Relaxed structures from a DFT study of Sc in place of Al paired with O in place of N at the 180° domain wall on (10-10) in wurtzite AlN

They can include metastable forms and reference structures, such as a clean host or a free molecule. Learned potentials proposed many of the starting structures, and made any amorphous part.

The defect with the wall at one place (Al107N107OSc, charge +1), relaxed in r2SCAN+rVV10:
216
Lattice="9.9454 0 0 0 9.3111 0 -0.0006 1.5534 24.2525" pbc="T T T"
N 2.707 2.242 0.939
N 7.679 2.242 0.943
N 2.707 5.346 0.939
N 7.678 5.346 0.947
N 2.707 8.45 0.939
N 7.68 8.449 0.943
Al 4.628 2.242 0.952
Al 9.599 2.241 0.957
Al 4.628 5.346 0.953
Al 9.598 5.346 0.965
Al 4.628 8.449 0.953
Al 9.599 8.45 0.958
N 0.239 0.69 1.816
Al 2.126 0.69 1.807
N 5.211 0.69 1.813
Al 7.098 0.69 1.808
N 0.239 3.792 1.818
Al 2.126 3.794 1.807
N 5.21 3.793 1.813
Al 7.097 3.793 1.81
N 0.239 6.899 1.818
Al 2.126 6.897 1.807
N 5.21 6.898 1.813
Al 7.097 6.898 1.81
N 2.718 0.69 3.601
Al 4.614 0.69 3.611
N 7.691 0.69 3.603
Al 9.587 0.691 3.613
N 2.718 3.794 3.602
Al 4.614 3.794 3.612
N 7.691 3.793 3.604
Al 9.586 3.793 3.614
N 2.718 6.898 3.602
Al 4.614 6.898 3.612
N 7.691 6.898 3.604
Al 9.587 6.898 3.614
N 0.232 2.242 4.498
Al 2.128 2.242 4.49
N 5.204 2.242 4.497
Al 7.1 2.242 4.491
N 0.232 5.345 4.497
Al 2.128 5.346 4.49
N 5.205 5.346 4.497
Al 7.1 5.346 4.491
Al 2.128 8.45 4.49
N 5.204 8.45 4.497
Al 7.1 8.45 4.491
N 0.232 8.45 4.497
N 2.725 2.242 6.286
Al 4.612 2.242 6.295
N 7.698 2.242 6.286
Al 9.585 2.242 6.295
N 2.726 5.345 6.285
Al 4.612 5.346 6.294
N 7.698 5.346 6.286
Al 9.585 5.346 6.293
N 7.698 8.45 6.286
N 2.726 8.45 6.285
Al 4.612 8.45 6.294
Al 9.585 8.45 6.293
Al 2.142 0.691 7.149
Al 7.113 0.691 7.149
Al 2.142 3.794 7.149
Al 7.114 3.794 7.149
Al 2.143 6.898 7.147
Al 7.112 6.898 7.147
N 0.223 0.69 7.156
N 5.194 0.691 7.159
N 0.223 3.794 7.156
N 5.193 3.794 7.159
N 0.224 6.898 7.152
N 5.192 6.898 7.157
Al 0.319 0.69 9.027
N 2.239 0.691 9.032
Al 5.292 0.691 9.031
N 7.211 0.691 9.031
Al 0.319 3.795 9.027
N 2.239 3.794 9.032
Al 5.292 3.794 9.031
N 7.211 3.794 9.031
Al 0.32 6.898 9.021
N 2.239 6.898 9.03
Al 5.292 6.898 9.03
N 7.21 6.898 9.028
Al 2.822 2.243 9.886
N 4.709 2.243 9.907
Al 7.795 2.243 9.883
N 9.682 2.243 9.896
Al 2.823 5.347 9.884
N 4.709 5.346 9.905
Al 7.794 5.348 9.882
N 9.681 5.35 9.893
Al 2.823 8.45 9.885
N 4.709 8.45 9.905
Al 7.794 8.448 9.882
N 9.681 8.446 9.893
Al 0.335 2.243 11.678
N 2.232 2.243 11.697
Al 5.312 2.243 11.69
N 7.207 2.243 11.693
N 2.234 5.348 11.695
Al 5.31 5.348 11.688
N 7.203 5.349 11.688
Al 0.339 5.356 11.672
Al 0.339 8.441 11.673
N 2.234 8.449 11.695
Al 5.31 8.448 11.688
N 7.203 8.448 11.688
Al 2.822 3.796 12.57
N 4.717 3.794 12.591
Al 7.796 3.8 12.566
N 9.695 3.808 12.557
Al 2.824 6.898 12.578
N 4.721 6.898 12.591
Al 7.793 6.898 12.574
N 9.694 6.898 12.585
Al 2.822 10 12.57
N 4.717 10.003 12.591
Al 7.796 9.997 12.566
N 9.695 9.989 12.557
Al 0.334 3.814 14.328
Al 0.334 9.983 14.328
N 2.24 3.786 14.398
Al 5.321 3.809 14.367
N 7.206 3.806 14.37
Al 0.336 6.898 14.368
N 2.234 6.898 14.383
Al 5.317 6.898 14.371
N 7.214 6.898 14.378
N 2.239 10.011 14.398
Al 5.321 9.988 14.367
N 7.206 9.991 14.37
N 9.662 2.243 15.128
Al 2.889 2.243 15.204
Al 7.781 2.243 15.224
N 4.752 2.243 15.287
N 4.723 5.348 15.277
Al 7.8 5.349 15.27
N 9.703 5.343 15.277
Al 2.832 5.353 15.266
Al 2.832 8.444 15.266
N 4.723 8.449 15.277
Al 7.8 8.448 15.27
N 9.703 8.454 15.277
Sc 0.263 2.243 17.065
O 2.387 2.244 17.069
Al 5.372 2.243 17.069
N 7.289 2.243 17.068
N 2.243 5.328 17.066
Al 0.336 5.377 17.072
Al 5.321 5.359 17.061
N 7.206 5.356 17.064
Al 0.336 8.421 17.072
Al 5.321 8.438 17.061
N 7.206 8.441 17.064
N 2.243 8.469 17.066
N 4.753 3.787 17.963
Al 7.782 3.833 17.993
Al 2.89 3.851 18.001
N 9.663 3.913 18.043
Al 2.827 6.899 17.971
N 4.718 6.898 17.966
Al 7.803 6.899 17.972
N 9.702 6.899 17.974
Al 2.89 9.946 18.001
N 9.663 9.885 18.043
N 4.753 10.01 17.963
Al 7.782 9.965 17.993
N 2.24 3.785 19.741
N 2.24 10.012 19.742
Al 0.331 3.82 19.808
Al 5.319 3.795 19.784
N 7.206 3.797 19.775
Al 0.332 6.899 19.779
N 2.234 6.899 19.754
Al 5.313 6.899 19.767
N 7.212 6.899 19.759
Al 0.331 9.978 19.809
Al 5.319 10.002 19.784
N 7.206 10 19.775
Al 2.832 2.243 20.666
N 4.721 2.243 20.657
Al 7.801 2.243 20.666
N 9.7 2.243 20.66
N 4.718 5.347 20.654
Al 2.827 5.352 20.663
Al 7.801 5.352 20.671
N 9.696 5.36 20.688
Al 2.827 8.445 20.663
Al 7.801 8.445 20.671
N 9.696 8.437 20.688
N 4.719 8.45 20.654
N 2.225 2.243 22.442
N 7.2 2.243 22.449
N 2.226 5.345 22.443
N 2.227 8.452 22.443
Al 0.336 2.243 22.475
Al 5.313 2.243 22.469
Al 5.309 5.348 22.467
N 7.196 5.349 22.452
Al 0.338 5.352 22.485
Al 0.338 8.445 22.486
Al 5.309 8.45 22.467
N 7.196 8.449 22.452
Al 2.808 3.795 23.322
N 4.726 3.795 23.319
Al 7.78 3.796 23.325
N 9.7 3.795 23.326
Al 2.809 6.899 23.322
N 4.725 6.899 23.319
Al 7.78 6.899 23.33
N 9.701 6.899 23.339
Al 2.808 10.003 23.323
N 4.726 10.003 23.319
Al 7.78 10.002 23.325
N 9.7 10.003 23.326

The defect with the wall at one place (Al107N107OSc, charge +1), relaxed in r2SCAN+rVV10:
216
Lattice="9.9454 0 0 0 9.3111 0 -0.0006 1.5534 24.2525" pbc="T T T"
N 2.731 2.241 0.937
Al 4.649 2.241 0.935
N 7.701 2.241 0.935
Al 9.62 2.241 0.929
N 2.73 5.345 0.94
Al 4.649 5.344 0.938
N 7.701 5.344 0.938
Al 9.621 5.344 0.935
N 2.73 8.448 0.94
Al 4.648 8.448 0.938
N 7.701 8.448 0.938
Al 9.621 8.449 0.934
N 0.259 0.692 1.802
Al 2.146 0.69 1.79
N 5.231 0.689 1.809
Al 7.118 0.69 1.79
N 0.259 3.789 1.803
Al 2.146 3.791 1.79
N 5.231 3.792 1.809
Al 7.118 3.792 1.79
N 0.259 6.896 1.805
Al 2.146 6.896 1.792
N 5.23 6.896 1.812
Al 7.118 6.896 1.791
N 2.737 0.691 3.598
Al 4.631 0.692 3.592
N 7.706 0.691 3.597
Al 9.6 0.697 3.582
N 2.737 3.79 3.598
Al 4.631 3.79 3.592
N 7.706 3.79 3.598
Al 9.6 3.785 3.582
N 2.733 6.896 3.605
Al 4.63 6.896 3.595
N 7.708 6.896 3.598
Al 9.602 6.896 3.586
N 0.247 2.241 4.493
Al 2.145 2.241 4.481
N 5.219 2.241 4.496
Al 7.117 2.241 4.485
N 0.247 5.334 4.47
Al 2.143 5.338 4.472
N 5.22 5.343 4.492
Al 7.119 5.343 4.477
N 5.22 8.45 4.492
N 0.247 8.459 4.47
Al 2.143 8.455 4.472
Al 7.119 8.45 4.477
Al 9.599 5.33 6.242
Al 9.599 8.463 6.242
N 2.729 2.241 6.286
Al 4.631 2.241 6.278
N 7.703 2.241 6.289
Al 9.596 2.241 6.275
N 2.736 5.332 6.29
Al 4.627 5.325 6.268
N 7.698 5.35 6.287
N 7.698 8.443 6.287
N 2.736 8.461 6.29
Al 4.627 8.468 6.268
N 0.303 6.896 7.06
Al 2.156 6.896 7.089
Al 7.064 6.896 7.148
N 0.235 0.686 7.186
Al 2.131 0.698 7.172
N 5.22 0.69 7.185
Al 7.117 0.69 7.179
N 0.235 3.796 7.186
Al 2.131 3.784 7.172
N 5.22 3.792 7.185
Al 7.117 3.792 7.179
N 5.159 6.896 7.17
N 2.736 0.691 8.963
Al 4.628 0.707 8.968
N 7.696 0.684 8.982
Al 9.597 0.715 8.982
N 2.736 3.791 8.963
Al 4.628 3.775 8.968
N 7.696 3.798 8.982
Al 9.597 3.767 8.982
O 2.718 6.897 8.978
Al 4.735 6.897 8.978
N 7.507 6.897 8.977
Sc 9.565 6.897 8.976
N 0.243 2.241 9.882
Al 2.135 2.241 9.878
N 5.217 2.241 9.877
Al 7.115 2.241 9.883
N 0.304 5.245 9.939
Al 2.157 5.271 9.922
N 5.158 5.333 9.885
Al 7.063 5.319 9.894
N 0.304 8.548 9.939
Al 2.157 8.522 9.922
N 5.158 8.461 9.885
Al 7.063 8.474 9.894
N 2.729 2.241 11.663
Al 4.631 2.241 11.678
N 7.705 2.241 11.669
Al 9.604 2.241 11.687
Al 4.629 5.343 11.702
N 7.699 5.342 11.663
Al 9.602 5.323 11.711
N 2.737 5.354 11.678
N 2.737 8.44 11.678
Al 4.629 8.451 11.702
N 7.699 8.452 11.663
Al 9.602 8.471 11.711
N 0.247 3.782 12.592
Al 2.138 3.786 12.581
N 5.218 3.79 12.569
Al 7.114 3.788 12.575
N 0.238 6.897 12.568
Al 2.131 6.897 12.583
N 5.222 6.897 12.568
Al 7.117 6.897 12.57
N 0.247 10.012 12.591
Al 2.138 10.007 12.581
N 5.218 10.003 12.569
Al 7.114 10.006 12.575
N 2.744 3.793 14.358
Al 4.632 3.792 14.38
N 7.714 3.793 14.358
Al 9.601 3.789 14.392
N 2.742 6.897 14.357
Al 4.631 6.897 14.38
N 7.715 6.897 14.354
Al 9.6 6.897 14.383
N 2.744 10.001 14.358
Al 4.632 10.003 14.38
N 7.714 10.001 14.358
Al 9.601 10.005 14.392
N 0.241 2.241 15.244
Al 2.16 2.242 15.238
N 5.213 2.241 15.232
Al 7.131 2.241 15.235
N 0.241 5.346 15.233
Al 2.16 5.345 15.235
N 5.213 5.345 15.23
Al 7.132 5.346 15.232
N 0.241 8.448 15.233
Al 2.16 8.45 15.235
N 5.213 8.449 15.23
Al 7.132 8.449 15.232
Al 0.342 2.242 17.123
N 2.263 2.242 17.107
Al 5.313 2.242 17.117
N 7.232 2.242 17.104
Al 0.34 5.346 17.118
N 2.261 5.345 17.104
Al 5.313 5.346 17.115
N 7.233 5.346 17.102
Al 0.34 8.449 17.117
N 2.26 8.449 17.104
Al 5.313 8.449 17.115
N 7.233 8.449 17.101
Al 2.843 3.794 17.971
N 4.729 3.794 17.976
Al 7.814 3.794 17.969
N 9.701 3.795 17.978
Al 2.842 6.897 17.97
N 4.729 6.897 17.975
Al 7.814 6.897 17.968
N 9.701 6.897 17.976
Al 2.843 10 17.971
N 4.729 10 17.976
Al 7.814 10.001 17.969
N 9.701 10 17.977
Al 0.353 3.794 19.774
N 2.249 3.794 19.765
Al 5.326 3.794 19.773
N 7.222 3.794 19.763
Al 0.353 6.898 19.773
N 2.249 6.898 19.764
Al 5.326 6.898 19.773
N 7.222 6.898 19.762
Al 0.353 10 19.774
N 2.249 10.001 19.764
Al 5.326 10.001 19.773
N 7.222 10.001 19.763
Al 2.84 2.242 20.651
N 4.735 2.242 20.657
Al 7.812 2.242 20.65
N 9.708 2.242 20.657
Al 2.84 5.346 20.651
N 4.735 5.346 20.657
Al 7.812 5.346 20.65
N 9.708 5.346 20.657
Al 2.84 8.449 20.652
N 4.735 8.449 20.658
Al 7.812 8.449 20.651
N 9.708 8.449 20.658
N 2.242 2.242 22.446
N 7.214 2.242 22.445
N 2.242 5.346 22.447
N 7.214 5.346 22.445
N 2.242 8.45 22.447
N 7.214 8.45 22.446
Al 0.355 2.242 22.453
Al 5.327 2.242 22.454
Al 0.355 5.346 22.453
Al 5.327 5.346 22.454
Al 0.355 8.449 22.455
Al 5.328 8.45 22.455
Al 2.826 3.794 23.308
N 4.746 3.794 23.316
Al 7.797 3.794 23.305
N 9.717 3.794 23.312
Al 2.826 6.898 23.309
N 4.745 6.898 23.318
Al 7.798 6.898 23.308
N 9.718 6.897 23.316
Al 2.826 10.001 23.309
N 4.745 10.001 23.318
Al 7.798 10.001 23.308
N 9.718 10.002 23.316

The defect with the wall at one place (Al107N107OSc, charge +1), relaxed in r2SCAN+rVV10:
216
Lattice="9.9454 0 0 0 9.3111 0 -0.0006 1.5534 24.2525" pbc="T T T"
N 2.713 2.241 0.939
Al 4.633 2.242 0.942
N 7.685 2.241 0.939
Al 9.605 2.241 0.94
N 2.713 5.346 0.939
Al 4.633 5.346 0.942
N 7.685 5.346 0.939
Al 9.605 5.346 0.941
N 2.713 8.449 0.94
Al 4.633 8.449 0.942
N 7.685 8.449 0.939
Al 9.605 8.449 0.942
N 0.244 0.69 1.809
Al 2.131 0.69 1.796
N 5.216 0.69 1.811
Al 7.103 0.69 1.796
N 0.244 3.794 1.805
Al 2.131 3.794 1.795
N 5.216 3.794 1.81
Al 7.102 3.794 1.794
N 0.244 6.897 1.809
Al 2.131 6.897 1.796
N 5.216 6.897 1.811
Al 7.103 6.898 1.796
N 2.723 0.69 3.601
Al 4.619 0.69 3.6
N 7.696 0.69 3.599
Al 9.591 0.691 3.597
N 2.724 3.794 3.599
Al 4.619 3.794 3.599
N 7.695 3.794 3.596
Al 9.59 3.794 3.591
N 2.723 6.898 3.601
Al 4.619 6.897 3.6
N 7.696 6.897 3.599
Al 9.591 6.897 3.597
N 0.237 2.246 4.485
Al 2.132 2.243 4.478
N 5.208 2.242 4.494
Al 7.104 2.243 4.476
N 0.237 5.342 4.485
Al 2.132 5.344 4.478
N 5.208 5.345 4.494
Al 7.104 5.345 4.476
N 0.236 8.45 4.49
Al 2.131 8.45 4.478
N 5.21 8.449 4.494
Al 7.107 8.45 4.479
N 2.731 2.245 6.285
Al 4.617 2.245 6.283
N 7.7 2.243 6.279
Al 9.587 2.249 6.27
N 2.731 5.343 6.285
Al 4.617 5.343 6.283
N 7.7 5.345 6.279
Al 9.587 5.339 6.27
N 2.731 8.45 6.285
Al 4.618 8.45 6.281
N 7.702 8.45 6.286
Al 9.591 8.45 6.279
N 0.238 0.702 7.126
Al 2.15 0.693 7.131
Al 7.112 0.694 7.135
Al 2.141 3.794 7.141
Al 7.119 3.794 7.141
N 0.238 6.886 7.126
Al 2.149 6.895 7.131
Al 7.112 6.894 7.135
N 5.19 0.69 7.156
N 0.222 3.794 7.154
N 5.198 3.794 7.158
N 5.19 6.898 7.156
Al 0.304 0.711 8.98
N 2.234 0.683 9.045
Al 5.302 0.706 9.022
N 7.205 0.704 9.023
Al 0.313 3.794 9.023
N 2.233 3.794 9.032
Al 5.298 3.794 9.026
N 7.217 3.794 9.029
Al 0.305 6.878 8.98
N 2.234 6.906 9.045
Al 5.302 6.883 9.022
N 7.205 6.884 9.023
N 9.641 8.45 9.746
Al 2.882 8.45 9.812
Al 7.774 8.45 9.841
Al 2.825 2.248 9.883
N 4.707 2.245 9.905
Al 7.794 2.246 9.891
N 9.686 2.239 9.907
Al 2.825 5.341 9.883
N 4.707 5.344 9.905
Al 7.794 5.342 9.891
N 9.686 5.349 9.907
N 4.736 8.45 9.912
N 2.236 2.224 11.691
Al 0.333 2.272 11.702
Al 5.316 2.255 11.691
N 7.199 2.252 11.691
Al 0.333 5.317 11.702
Al 5.316 5.334 11.691
N 7.199 5.337 11.691
N 2.236 5.365 11.691
Sc 0.258 8.45 11.686
Al 5.367 8.45 11.698
N 7.282 8.45 11.692
O 2.38 8.45 11.695
Al 2.819 3.795 12.595
N 4.712 3.794 12.592
Al 7.796 3.795 12.597
N 9.696 3.795 12.599
Al 2.881 6.844 12.624
N 4.747 6.906 12.587
Al 7.775 6.862 12.617
N 4.747 9.994 12.587
Al 7.775 10.038 12.617
Al 2.881 10.056 12.625
N 9.659 6.785 12.666
N 9.659 10.116 12.666
Al 0.33 3.795 14.403
N 2.231 3.795 14.38
Al 5.31 3.795 14.392
N 7.208 3.795 14.386
Al 0.33 6.875 14.432
N 2.236 6.908 14.367
Al 5.316 6.898 14.408
N 7.202 6.896 14.4
Al 0.33 10.026 14.432
N 2.236 9.992 14.367
Al 5.316 10.002 14.408
N 7.202 10.004 14.4
Al 2.821 2.248 15.293
N 4.715 2.243 15.279
Al 7.796 2.248 15.301
N 9.694 2.256 15.312
Al 2.821 5.341 15.293
N 4.715 5.346 15.279
Al 7.795 5.341 15.301
N 9.694 5.334 15.312
Al 2.826 8.45 15.297
N 4.718 8.45 15.283
Al 7.796 8.45 15.296
N 9.697 8.45 15.285
Al 0.334 2.248 17.103
N 2.233 2.241 17.073
Al 5.306 2.244 17.085
N 7.202 2.244 17.08
Al 0.334 5.341 17.103
N 2.233 5.348 17.073
Al 5.306 5.346 17.085
N 7.202 5.345 17.08
Al 0.333 8.45 17.093
N 2.231 8.45 17.072
Al 5.309 8.45 17.087
N 7.206 8.45 17.077
Al 2.822 3.795 17.979
N 4.716 3.795 17.97
Al 7.792 3.795 17.984
N 9.689 3.795 17.987
Al 2.822 6.899 17.979
N 4.718 6.899 17.969
Al 7.793 6.898 17.98
N 9.69 6.899 17.976
Al 2.822 10.002 17.979
N 4.718 10.002 17.969
Al 7.793 10.003 17.98
N 9.691 10.002 17.975
Al 0.332 3.795 19.78
N 2.231 3.795 19.763
Al 5.304 3.795 19.771
N 7.202 3.795 19.767
Al 0.332 6.899 19.775
N 2.231 6.899 19.762
Al 5.305 6.899 19.77
N 7.203 6.899 19.764
Al 0.332 10.002 19.774
N 2.231 10.002 19.762
Al 5.305 10.002 19.77
N 7.203 10.002 19.764
Al 2.823 2.243 20.657
N 4.717 2.243 20.657
Al 7.795 2.243 20.659
N 9.69 2.242 20.661
Al 2.823 5.347 20.657
N 4.717 5.347 20.657
Al 7.795 5.347 20.659
N 9.69 5.348 20.661
Al 2.823 8.451 20.657
N 4.717 8.45 20.656
Al 7.795 8.451 20.658
N 9.69 8.451 20.66
N 2.224 2.243 22.446
N 7.196 2.243 22.447
N 2.224 5.347 22.447
N 7.196 5.347 22.447
N 2.224 8.451 22.446
N 7.196 8.451 22.447
Al 0.337 2.242 22.46
Al 5.309 2.243 22.458
Al 0.337 5.348 22.461
Al 5.309 5.347 22.458
Al 0.337 8.451 22.459
Al 5.309 8.451 22.458
Al 2.809 3.795 23.314
N 4.728 3.795 23.317
Al 7.781 3.795 23.314
N 9.7 3.795 23.317
Al 2.809 6.899 23.314
N 4.728 6.899 23.317
Al 7.781 6.899 23.314
N 9.7 6.899 23.318
Al 2.809 10.002 23.314
N 4.728 10.002 23.318
Al 7.781 10.002 23.314
N 9.7 10.002 23.319

The defect with the wall at one place (Al107N107OSc, charge +1), relaxed in r2SCAN+rVV10:
216
Lattice="9.9454 0 0 0 9.3111 0 -0.0006 1.5534 24.2525" pbc="T T T"
N 2.717 2.241 0.939
Al 4.636 2.242 0.941
N 7.689 2.241 0.939
Al 9.609 2.241 0.938
N 2.717 5.346 0.939
Al 4.636 5.346 0.941
N 7.689 5.346 0.939
Al 9.608 5.346 0.939
N 2.717 8.449 0.94
Al 4.636 8.449 0.941
N 7.689 8.449 0.94
Al 9.609 8.449 0.94
N 0.249 0.69 1.806
Al 2.136 0.69 1.797
N 5.221 0.69 1.81
Al 7.108 0.69 1.797
N 0.25 3.794 1.802
Al 2.136 3.794 1.795
N 5.221 3.794 1.809
Al 7.107 3.794 1.794
N 0.249 6.897 1.806
Al 2.136 6.897 1.797
N 5.221 6.897 1.81
Al 7.108 6.897 1.797
N 2.731 0.69 3.599
Al 4.625 0.69 3.599
N 7.703 0.691 3.598
Al 9.598 0.691 3.593
N 2.732 3.794 3.597
Al 4.625 3.794 3.598
N 7.702 3.794 3.595
Al 9.597 3.794 3.586
N 2.731 6.897 3.599
Al 4.625 6.897 3.599
N 7.703 6.897 3.598
Al 9.598 6.896 3.593
N 0.246 2.247 4.48
Al 2.144 2.243 4.481
N 5.217 2.242 4.494
Al 7.114 2.243 4.48
N 0.246 5.341 4.48
Al 2.144 5.344 4.481
N 5.217 5.346 4.494
Al 7.114 5.344 4.48
N 0.246 8.449 4.483
Al 2.144 8.449 4.481
N 5.218 8.449 4.495
Al 7.117 8.449 4.482
N 2.736 2.244 6.285
Al 4.633 2.243 6.28
N 7.704 2.245 6.281
Al 9.601 2.252 6.258
N 2.736 5.344 6.285
Al 4.633 5.344 6.28
N 7.704 5.343 6.281
Al 9.601 5.335 6.258
N 2.734 8.45 6.287
Al 4.633 8.45 6.279
N 7.708 8.449 6.285
Al 9.607 8.449 6.264
N 0.254 0.705 7.141
N 0.254 6.883 7.141
Al 2.147 0.694 7.156
N 5.218 0.688 7.185
Al 7.113 0.693 7.157
N 0.243 3.794 7.178
Al 2.139 3.794 7.163
N 5.219 3.794 7.182
Al 7.112 3.794 7.167
Al 2.147 6.894 7.156
N 5.219 6.9 7.185
Al 7.113 6.895 7.157
Al 9.602 0.72 8.909
Al 9.602 6.868 8.909
N 2.751 0.688 8.981
Al 4.642 0.691 8.977
N 7.717 0.698 8.962
N 2.734 3.794 8.969
Al 4.623 3.794 8.967
N 7.709 3.794 8.972
Al 9.595 3.794 8.968
N 2.751 6.9 8.981
Al 4.642 6.897 8.977
N 7.717 6.89 8.962
N 0.275 8.45 9.683
N 0.235 2.238 9.844
Al 2.154 2.245 9.827
N 5.2 2.244 9.843
Al 7.12 2.246 9.835
N 0.235 5.35 9.844
Al 2.154 5.344 9.827
N 5.2 5.344 9.843
Al 7.12 5.342 9.835
Al 2.139 8.45 9.77
Al 7.148 8.45 9.804
N 5.239 8.45 9.867
N 2.25 2.228 11.712
Al 0.325 2.277 11.725
Al 5.284 2.251 11.715
N 7.191 2.256 11.719
Al 0.325 5.312 11.725
Al 5.284 5.337 11.715
N 7.192 5.333 11.719
N 2.25 5.361 11.712
Al 5.376 8.45 11.729
N 7.374 8.45 11.714
O 2.274 8.45 11.693
Sc 9.933 8.45 11.679
Al 2.819 3.794 12.591
N 4.699 3.794 12.596
Al 7.794 3.794 12.593
N 9.682 3.795 12.599
Al 7.768 6.825 12.643
Al 2.84 6.873 12.6
N 4.72 6.921 12.582
Al 2.84 10.027 12.6
N 4.72 9.979 12.582
Al 7.768 10.075 12.643
N 9.644 0.839 12.69
N 9.644 6.75 12.69
Al 0.321 3.795 14.407
N 2.22 3.795 14.378
Al 5.305 3.795 14.396
N 7.202 3.795 14.388
Al 0.329 6.872 14.441
N 2.23 6.909 14.366
Al 5.293 6.899 14.413
N 7.18 6.895 14.411
Al 0.33 10.028 14.441
N 2.23 9.991 14.366
Al 5.293 10.001 14.413
N 7.18 10.005 14.411
Al 2.81 2.248 15.288
N 4.705 2.245 15.279
Al 7.786 2.25 15.308
N 9.684 2.257 15.319
Al 2.81 5.341 15.288
N 4.705 5.344 15.279
Al 7.786 5.339 15.308
N 9.684 5.333 15.319
Al 2.813 8.45 15.297
N 4.705 8.45 15.288
Al 7.782 8.45 15.3
N 9.685 8.45 15.284
Al 0.328 2.249 17.107
N 2.226 2.241 17.072
Al 5.297 2.244 17.087
N 7.193 2.245 17.085
Al 0.328 5.34 17.107
N 2.226 5.348 17.072
Al 5.297 5.346 17.087
N 7.193 5.344 17.085
Al 0.323 8.45 17.094
N 2.221 8.45 17.073
Al 5.301 8.45 17.09
N 7.198 8.45 17.081
Al 2.815 3.795 17.978
N 4.71 3.795 17.971
Al 7.786 3.795 17.988
N 9.683 3.795 17.991
Al 2.814 6.899 17.979
N 4.71 6.899 17.97
Al 7.786 6.897 17.983
N 9.684 6.899 17.977
Al 2.814 10.002 17.979
N 4.71 10.002 17.97
Al 7.786 10.003 17.983
N 9.684 10.002 17.977
Al 0.329 3.795 19.783
N 2.227 3.795 19.763
Al 5.3 3.795 19.772
N 7.197 3.795 19.77
Al 0.328 6.899 19.776
N 2.227 6.899 19.763
Al 5.301 6.898 19.771
N 7.199 6.899 19.767
Al 0.328 10.002 19.776
N 2.227 10.002 19.762
Al 5.301 10.003 19.771
N 7.199 10.002 19.767
Al 2.82 2.243 20.657
N 4.714 2.243 20.657
Al 7.792 2.243 20.661
N 9.687 2.241 20.663
Al 2.82 5.347 20.657
N 4.714 5.347 20.657
Al 7.792 5.347 20.66
N 9.687 5.348 20.662
Al 2.82 8.451 20.657
N 4.714 8.45 20.657
Al 7.792 8.451 20.659
N 9.687 8.451 20.66
N 2.224 2.243 22.447
N 7.196 2.243 22.449
N 2.224 5.347 22.447
N 7.196 5.347 22.449
N 2.224 8.451 22.447
N 7.196 8.451 22.448
Al 0.337 2.242 22.46
Al 5.309 2.243 22.458
Al 0.337 5.348 22.46
Al 5.309 5.347 22.458
Al 0.337 8.451 22.459
Al 5.309 8.451 22.458
Al 2.81 3.795 23.314
N 4.729 3.795 23.317
Al 7.781 3.795 23.314
N 9.701 3.795 23.316
Al 2.81 6.899 23.314
N 4.729 6.899 23.317
Al 7.781 6.899 23.314
N 9.701 6.9 23.317
Al 2.81 10.002 23.314
N 4.729 10.002 23.317
Al 7.782 10.002 23.315
N 9.701 10.002 23.318
